Relaxed structures: amorphous Sn70In16Zr14 oxide

A learned potential made each cell by melting and quenching, and DFT then relaxed it at 0 K.

A cell of the glass, with its volume free (In6O67Sn24Zr5), relaxed in r2SCAN+rVV10:
102
Lattice="11.0713 0 0 0 11.0713 0 0 0 11.0713" pbc="T T T"
O 9.015 1.007 0.228
Sn 7.046 1.405 0.319
O 3.248 8.055 0.303
O 7.725 8.717 0.303
Zr 2.477 5.813 0.415
O 6.159 10.709 0.45
Zr 7.878 6.712 0.736
O 0.244 9.554 0.828
O 0.526 1.6 1.04
O 9.663 6.759 1.177
Sn 2.49 1.816 1.412
Sn 5.461 4.192 1.364
O 2.301 4.079 1.519
Sn 1.962 8.996 1.482
O 10.196 4.065 1.619
In 10.022 10.879 1.614
O 1.474 6.951 1.694
O 7.271 4.897 1.762
O 2.88 10.933 1.942
Sn 6.551 9.494 1.989
O 7.313 2.219 2.217
O 6.809 7.483 2.415
O 4.383 5.571 2.492
O 4.606 2.846 2.569
O 4.569 8.767 2.618
In 10.888 6.058 2.655
O 8.388 9.906 2.748
Sn 8.667 3.691 2.833
O 5.707 10.955 3.2
O 2.015 2.349 3.304
O 10.872 0.075 3.501
Sn 2.985 4.192 3.483
O 2.044 9.014 3.53
Sn 5.251 7.136 3.649
O 9.208 5.413 3.8
Sn 3.736 10.291 3.76
Zr 5.978 1.733 3.965
O 1.367 5.29 3.998
O 10.018 2.636 4.07
O 11.048 7.597 4.181
O 3.999 1.074 4.534
Sn 0.66 1.636 4.575
O 7.737 0.757 4.692
O 7.634 3.544 4.662
O 3.631 6.697 4.734
Sn 0.282 9.56 4.652
O 6.178 8.679 4.872
In 8.043 9.694 4.879
O 6.073 5.867 5.017
Sn 1.714 7.017 5.077
O 4.008 3.83 5.184
Sn 8.008 5.762 5.337
O 1.657 11.008 5.257
Sn 8.805 2.11 5.633
O 3.681 9.229 5.585
O 8.626 7.582 5.749
O 5.844 2.113 5.949
O 1.764 2.773 5.856
O 9.835 9.905 5.913
Zr 3.731 2.004 6.342
O 1.122 8.612 6.315
O 10.596 1.522 6.405
In 4.306 5.508 6.412
O 2.178 5.978 6.729
Sn 5.435 9.183 6.698
O 4.569 0.005 6.93
Sn 2.465 10.139 6.994
O 7.125 10.28 6.974
O 7.912 5.195 7.303
O 8.17 2.008 7.512
O 4.981 7.316 7.451
In 9.587 8.405 7.474
Sn 6.339 1.018 7.581
O 2.305 0.956 7.651
Sn 0.93 2.422 7.685
O 10.911 4.175 7.683
O 4.803 2.147 8.218
O 5.161 4.805 8.246
O 2.489 3.719 8.36
Sn 1.27 5.515 8.419
O 10.522 6.619 8.434
O 7.67 7.916 8.384
Sn 6.465 6.301 8.626
Sn 9.318 4.957 8.737
O 2.535 9.146 8.659
O 5.342 9.496 8.833
O 9.207 9.972 8.917
In 9.339 0.981 9.051
O 7.151 0.653 9.427
O 0.16 1.771 9.399
O 2.678 6.43 9.49
Sn 3.965 8.103 9.498
Sn 4.197 3.411 9.564
Zr 7.242 9.523 9.611
O 9.215 3.361 9.932
O 7.892 5.7 9.965
O 5.666 7.231 10.22
O 0.851 4.787 10.404
O 3.299 2.059 10.744
O 5.997 2.986 10.854
O 4.313 4.901 10.945
Sn 10.879 3.111 11.043

A cell of the glass, with its volume free (In6O65Sn24Zr4), relaxed in r2SCAN+rVV10:
99
Lattice="10.7883 0 0 0 10.7883 0 0 0 10.7883" pbc="T T T"
Sn 3.447 1.724 0.087
O 2.398 3.626 0.115
Sn 8.971 1.486 0.307
In 2.314 6.292 0.263
O 2.068 10.353 0.374
O 4.765 0.332 0.646
O 9.755 3.425 0.587
Sn 3.902 9.344 0.786
O 7.95 9.041 0.887
O 7.223 3.459 1.011
O 4.151 5.455 1.018
O 10.214 0.108 1.117
Sn 8.656 4.995 1.328
O 6.677 6.036 1.357
O 4.608 2.876 1.537
In 9.9 8.567 1.489
O 7.638 0.882 1.782
O 2.146 1.861 1.761
O 3.125 7.684 1.789
O 5.567 8.537 1.927
O 1.619 5.523 2.124
O 9.876 6.487 2.065
Sn 1.165 0.207 2.216
Sn 6.276 2.242 2.392
Zr 2.861 3.854 2.396
Sn 4.98 6.541 2.615
O 0.724 9.076 2.647
Sn 7.05 9.776 2.64
O 3.108 10.158 2.753
O 9.118 4.251 3.17
O 8.778 8.98 3.313
Sn 2.38 8.326 3.542
O 5.836 0.62 3.597
O 4.142 4.932 3.602
O 1.164 3.712 3.658
Zr 0.23 5.582 3.654
O 6.467 3.427 4.008
O 6.576 6.483 3.999
O 4.168 7.618 4.14
O 0.75 0.877 4.191
O 3.459 2.481 4.154
In 3.575 0.403 4.445
Sn 7.755 4.955 4.42
O 1.228 7.091 4.63
O 6.712 9.204 4.705
O 8.505 0.753 4.84
O 9.271 6.34 4.785
Zr 8.596 8.188 5.176
O 2.359 9.473 5.195
Sn 1.632 2.693 5.292
In 4.778 3.784 5.363
Sn 6.673 0.41 5.576
In 5.47 7.537 5.673
Sn 10.221 0.382 5.763
O 0.566 4.929 5.825
O 10.324 9.07 5.78
O 4.763 10.586 6.004
O 10.542 2.392 6.125
O 2.448 1.139 6.245
O 8.037 4.175 6.241
O 2.925 3.883 6.394
O 5.465 5.415 6.536
Sn 1.388 8.36 6.483
O 6.024 2.169 6.567
O 7.429 7.205 6.578
O 3.049 7.057 6.83
Sn 9.924 4.126 6.911
O 7.71 10.276 7.034
Sn 1.993 5.361 7.359
O 5.23 8.5 7.531
Sn 3.527 0.191 7.594
O 10.684 0.004 7.682
Sn 7.113 5.521 7.711
O 0.584 7.008 7.739
O 2.214 9.506 8.027
O 9.136 5.557 8.092
O 0.695 3.931 8.213
O 5.307 0.301 8.581
Sn 6.318 2.085 8.582
Sn 4.169 7.254 8.638
Sn 6.72 9.573 8.557
O 7.086 3.895 8.93
O 3.113 5.57 9.034
O 2.543 1.099 9.137
O 8.093 8.166 9.07
O 5.909 6.24 9.329
Sn 9.988 7.01 9.261
Zr 0.79 10.538 9.42
O 7.728 1.003 9.578
O 4.779 2.777 9.658
O 10.713 1.661 9.876
O 3.15 8.039 10.121
O 5.62 8.801 10.094
Sn 0.578 3.595 10.17
O 10.708 8.646 10.184
O 0.448 5.677 10.269
O 8.575 6.196 10.52
In 5.585 4.428 10.679
Sn 7.019 7.523 10.769

A cell of the glass, with its volume free (In4O64Sn24Zr5), relaxed in r2SCAN+rVV10:
97
Lattice="10.7742 0 0 0 10.7742 0 0 0 10.7742" pbc="T T T"
O 3.552 1.832 0.006
O 0.234 5.89 0.112
O 4.212 4.675 0.172
O 8.454 1.333 0.631
O 9.212 9.331 0.563
O 6.047 0.224 0.678
In 10.503 1.031 0.715
O 9.109 4.053 0.687
Sn 7.136 9.299 1.014
Sn 2.783 3.338 1.127
O 3.157 7.208 1.23
O 3.101 9.918 1.229
Zr 5.19 6.077 1.405
Sn 4.361 0.765 1.534
Sn 7.647 3.008 1.511
O 5.668 8.066 1.523
O 0.966 2.383 1.675
O 0.76 8.242 1.679
Sn 1.198 6.362 1.908
O 6.517 4.606 2.1
O 8.598 7.189 2.281
O 4.212 2.594 2.424
O 2.134 4.666 2.398
O 10.734 10.611 2.412
Sn 9.759 8.842 2.462
O 7.903 9.898 2.747
Zr 3.477 8.675 2.981
O 10.627 5.503 3.116
O 6.829 2.124 3.183
O 4.467 5.494 3.239
O 4.662 10.502 3.185
O 8.813 3.685 3.344
In 0.255 3.393 3.397
Sn 8.71 5.747 3.645
O 2.219 7.029 3.693
Zr 5.615 3.815 3.855
O 2.024 1.358 4.071
In 6.41 10.049 4.223
Sn 0.573 0.041 4.3
O 4.966 8.305 4.29
O 2.127 9.437 4.332
O 10.069 1.581 4.369
O 6.884 5.567 4.536
Sn 2.858 5.373 4.626
O 10.291 8.923 4.58
Sn 8.246 2.256 4.836
O 7.535 8.385 4.927
O 1.503 3.892 4.982
O 3.996 3.624 5.077
O 9.45 6.271 5.488
O 7.227 0.625 5.576
Zr 2.667 2.243 5.627
Sn 6.043 7.166 5.574
O 6.528 3.166 5.654
O 4.417 6.074 5.931
Sn 1.369 8.284 5.865
O 9.253 3.445 6.085
O 1.869 6.358 6.214
Sn 9.018 8.219 6.225
O 4.255 0.906 6.342
O 0.906 10.424 6.339
Sn 6.082 1.704 6.996
Sn 8.705 5.033 7.014
O 7.534 6.792 7.09
O 2.969 8.548 7.1
O 5.692 8.631 7.078
O 10.718 7.994 7.295
O 1.634 2.121 7.467
Sn 3.41 6.503 7.631
O 8.753 9.616 7.628
Sn 4.281 9.931 7.785
O 2.676 4.565 8.02
Sn 0.99 0.268 8.201
O 7.711 1.875 8.162
O 4.907 3.079 8.232
O 5.578 0.458 8.549
O 10.115 5.101 8.504
O 5.133 6.123 8.58
O 7.654 4.607 8.707
O 2.894 0.361 8.777
Sn 3.084 2.523 8.872
In 6.515 7.718 8.868
Sn 1.169 5.175 9.238
O 2.283 6.861 9.299
Zr 9.657 9.041 9.299
O 10.259 0.584 9.445
Sn 5.79 4.431 9.522
O 8.697 7.301 9.471
O 4.36 8.756 9.484
O 1.011 9.322 9.553
Sn 7.109 0.985 9.809
O 7.331 9.53 9.772
O 1.693 3.422 10.112
Sn 8.864 5.496 10.217
Sn 2.645 8.559 10.493
O 6.409 2.816 10.638
O 6.708 5.993 10.664

A cell of the glass, with its volume free (In6O67Sn24Zr5), relaxed in r2SCAN+rVV10:
102
Lattice="10.8872 0 0 0 10.8872 0 0 0 10.8872" pbc="T T T"
Sn 10.139 3.75 0.2
O 3.775 4.703 0.257
O 7.529 10.813 0.287
Zr 4.382 9.309 0.482
Sn 6.041 1.359 0.578
Zr 2.233 6.192 0.571
O 1.453 9.958 0.569
O 8.96 7.775 0.823
O 6.15 8.399 0.908
O 3.948 7.2 1.016
O 6.43 5.412 1.05
O 9.779 10.321 1.22
Sn 3.001 3.149 1.373
Sn 0.097 8.633 1.525
Sn 0.679 0.693 1.772
O 0.174 2.679 1.79
O 9.825 4.899 1.829
Zr 7.782 9.333 1.754
O 5.295 10.84 1.772
O 4.869 2.59 1.856
O 7.491 2.046 2.088
O 1.421 7.261 2.242
Sn 5.439 6.814 2.266
O 3.491 9.393 2.332
O 2.084 4.639 2.371
O 2.45 1.426 2.572
In 6.463 3.797 2.615
In 8.925 6.477 2.855
O 0.987 9.833 3.013
O 9.585 8.509 3.075
O 7.024 7.747 3.197
Sn 3.935 0.251 3.27
Sn 0.239 4.142 3.268
O 5.011 5.118 3.352
O 10.19 0.701 3.484
O 7.565 10.3 3.567
O 7.639 5.139 3.713
Sn 2.425 8.338 3.719
Sn 8.207 1.319 3.853
O 4.151 7.347 3.967
O 9.467 3.063 4.327
O 10.383 5.746 4.258
O 5.299 0.841 4.499
Sn 10.47 9.776 4.554
O 6.919 2.725 4.723
O 1.135 3.116 4.772
O 3.06 10.01 4.783
O 0.9 8.172 5.024
In 6.964 8.877 5.076
Sn 4.778 5.752 5.251
O 3.916 3.668 5.424
Sn 8.14 4.297 5.445
O 8.985 0.626 5.691
Sn 10.548 1.936 5.798
O 9.185 8.719 5.793
Sn 5.258 2.245 5.9
O 0.611 10.876 5.919
O 6.003 7.256 6.019
In 10.565 6.819 6.1
O 6.219 4.677 6.302
Sn 2.209 3.823 6.448
O 8.599 5.966 6.475
O 3.281 6.081 6.527
Sn 2.483 10.37 6.706
O 0.682 5.044 6.777
O 6.806 9.982 6.811
O 3.851 1.054 6.914
O 8.957 3.16 6.931
O 1.126 2.18 7.101
O 4.158 9.191 7.303
In 8.757 9.934 7.478
O 6.295 1.91 7.564
Zr 6.955 6.431 7.633
O 1.677 8.636 7.622
In 5.341 10.811 8.043
Sn 3.424 7.445 8.095
O 10.651 6.986 8.196
O 2.577 3.763 8.432
O 1.891 0.162 8.608
O 8.553 0.802 8.572
Zr 7.821 2.808 8.592
O 7.93 7.924 8.606
Sn 0.655 5.18 8.802
O 5.131 6.429 8.848
O 7.12 4.778 8.894
O 10.774 3.263 9.123
Sn 1.588 2.092 9.166
O 2.285 6.308 9.316
O 10.049 9.563 9.311
Sn 1.287 9.341 9.509
Sn 9.478 7.384 9.769
O 3.22 8.679 9.832
O 9.62 5.384 9.909
O 6.053 2.859 10.143
O 5.103 10.875 10.093
Sn 5.518 4.855 10.194
Sn 9.303 0.455 10.372
O 8.647 2.487 10.544
O 0.227 1.201 10.621
O 0.536 7.645 10.673
O 2.76 1.926 10.765
O 1.098 4.624 10.835

A cell of the glass, with its volume free (In6O67Sn24Zr5), relaxed in r2SCAN+rVV10:
102
Lattice="10.9619 0 0 0 10.9619 0 0 0 10.9619" pbc="T T T"
Sn 10.613 2.515 0.379
O 9.66 4.32 0.41
O 4.432 1.76 0.54
O 7.998 6.215 0.53
O 1.412 1.23 0.597
Zr 4.158 5.563 0.588
O 9.653 0.851 0.745
O 0.906 9.215 0.794
Sn 1.383 6.991 0.999
O 8.11 9.477 1.003
In 6.777 7.832 1.086
Sn 4.835 10.847 1.118
In 6.236 2.911 1.317
Zr 2.87 2.611 1.542
O 2.476 5.534 1.75
O 0.72 3.183 1.934
O 6.506 0.817 2.084
Sn 9.018 5.498 2.063
O 10.607 6.954 2.077
O 4.549 3.927 2.19
In 9.621 8.824 2.247
O 5.361 9.247 2.178
O 3.199 0.362 2.259
O 2.699 8.103 2.332
Sn 1.858 9.883 2.517
O 7.406 4.271 2.59
O 5.196 6.535 2.578
O 8.051 7.31 2.841
O 0.06 10.025 3.271
O 2.617 2.451 3.576
O 9.844 4.576 3.646
Sn 4.381 8.122 3.613
Sn 5.555 4.913 3.747
Sn 0.552 2.686 3.83
O 9.76 1.688 3.931
In 6.717 10.785 3.936
O 8.591 9.777 3.995
O 2.886 9.89 4.294
O 6.232 3.179 4.449
In 8.332 3.21 4.488
O 6.097 8.809 4.623
Sn 3.133 0.936 4.832
O 1.133 4.265 4.821
Sn 7.857 7.806 4.838
O 5.088 0.71 4.871
O 9.836 7.356 4.903
O 1.065 1.079 5.036
Sn 10.16 10.81 4.976
O 4.182 5.128 5.125
O 6.914 5.915 5.077
Sn 10.635 5.639 5.322
O 3.467 7.567 5.276
O 7.612 1.376 5.524
Sn 5.648 2.27 6.128
O 3.63 2.552 6.121
O 9.485 4.157 6.137
Sn 2.679 4.464 6.14
Sn 2.405 8.934 6.171
O 0.562 9.807 6.183
O 1.301 6.092 6.422
O 8.846 10.028 6.5
O 2.936 10.871 6.67
O 10.158 1.273 6.817
O 7.816 7.603 6.875
Sn 6.703 5.893 7.148
O 6.156 3.925 7.152
O 1.332 2.822 7.262
Zr 1.107 0.61 7.382
Sn 8.206 0.79 7.421
O 6.196 1.018 7.662
Sn 10.267 3.261 7.811
O 10.734 7.679 7.841
O 5.143 6.665 8.01
O 2.488 8.15 8.014
O 2.74 4.855 8.145
Sn 9.153 8.777 8.076
O 4.852 9.594 8.181
O 8.475 2.55 8.347
O 10.564 5.068 8.564
Zr 1.222 6.547 8.56
O 7.751 5.204 8.735
Sn 4.668 0.413 8.945
O 4.555 2.449 8.865
O 0.387 10.371 8.859
O 2.539 0.949 8.985
Sn 2.59 3.043 9.038
O 8.477 10.579 9.043
Zr 4.285 7.977 9.143
In 6.582 3.434 9.189
O 0.336 2.537 9.474
O 8.509 7.832 9.632
Sn 9.222 5.972 9.89
O 2.729 6.818 10.266
O 0.161 6.682 10.386
Sn 1.575 10.608 10.387
O 6.006 10.68 10.435
O 3.506 10.013 10.576
O 7.367 2.174 10.712
O 2.731 3.842 10.838
O 5.621 4.413 10.797
Sn 7.937 0.241 10.927
O 5.157 7.322 10.909

A cell of the glass, with its volume free (In6O67Sn24Zr5), relaxed in r2SCAN+rVV10:
102
Lattice="11.0378 0 0 0 11.0378 0 0 0 11.0378" pbc="T T T"
O 0.054 4.602 0.192
O 7.391 6.806 0.234
Sn 6.31 8.488 0.317
O 9.29 2.151 0.445
In 6.657 4.696 0.402
O 10.357 10.435 0.723
O 1.936 10.514 0.798
Zr 8.352 0.302 1.085
Zr 1.608 5.89 1.051
O 6.565 1.157 1.349
O 3.828 1.801 1.257
O 4.569 8.489 1.364
Sn 9.963 3.767 1.599
Sn 1.824 1.828 1.654
O 7.541 9.378 1.737
O 0.501 7.668 1.809
O 8.118 4.248 2.05
O 5.449 4.659 2.069
Sn 0.624 9.667 2.16
O 2.956 6.248 2.454
O 0.151 2.627 2.639
O 0.106 5.204 2.699
O 9.019 0.75 2.834
Sn 4.609 2.97 2.834
O 2.613 3.217 2.961
O 1.196 0.463 3.075
O 8.577 6.868 3.061
O 2.473 9.217 3.139
Zr 3.893 7.694 3.317
Sn 10.528 6.934 3.405
In 7.006 5.24 3.565
O 6.01 7.358 3.631
Sn 7.644 8.571 3.604
O 10.317 9.104 3.677
O 4.374 1.085 3.777
O 5.636 3.786 4.406
O 7.232 10.378 4.388
Sn 2.616 10.993 4.36
In 1.186 3.251 4.523
Sn 8.749 0.848 4.744
O 4.267 9.873 4.955
Sn 5.649 0.324 5.235
O 0.35 7.114 5.216
O 3.303 7.205 5.213
O 8.403 5.106 5.262
O 7.135 1.733 5.46
O 10.057 2.306 5.483
O 2.767 4.462 5.476
O 8.586 8.202 5.468
O 1.935 1.467 5.713
O 1.569 9.795 5.692
O 0.291 4.588 5.834
Sn 10.694 8.949 5.8
O 9.856 10.781 5.98
In 4.705 4.381 6.141
O 4.659 1.807 6.347
Sn 1.826 5.899 6.506
O 6.057 6.059 6.46
Sn 7.934 6.683 6.533
Sn 3.281 8.823 6.452
Sn 9.589 4.035 6.589
In 10.856 1.131 7.181
O 5.155 8.511 7.219
O 6.4 10.928 7.16
O 2.058 7.69 7.467
Sn 3.109 1.35 7.573
O 8.272 2.881 7.591
Zr 6.453 1.977 7.656
O 9.211 5.694 7.733
O 10.461 8.506 7.692
O 3.57 10.412 7.665
O 3.721 5.651 7.799
O 5.538 3.735 7.934
O 10.595 3.105 8.296
Sn 5.319 6.833 8.266
O 1.385 0.801 8.409
O 2.761 3.151 8.407
O 0.956 5.652 8.378
O 7.354 7.36 8.426
Sn 5.377 10.071 8.681
O 4.803 1.269 8.878
Zr 0.653 7.646 9.023
O 9.897 0.646 9.138
Sn 4.137 4.265 9.405
Sn 8.969 2.493 9.517
In 1.077 3.83 9.53
O 7.173 1.583 9.601
O 1.51 9.448 9.598
Sn 8.612 6.334 9.653
O 4.784 8.276 9.744
O 5.438 5.708 9.907
O 6.909 9.953 10.147
Sn 0.534 0.078 10.182
O 8.344 4.405 10.154
O 10.205 7.188 10.273
O 4.354 10.593 10.524
O 5.297 3.276 10.711
O 2.656 4.592 10.789
O 2.159 7.313 10.764
Sn 5.29 1.313 10.889
O 1.09 1.926 10.863
Sn 3.138 9.065 10.943
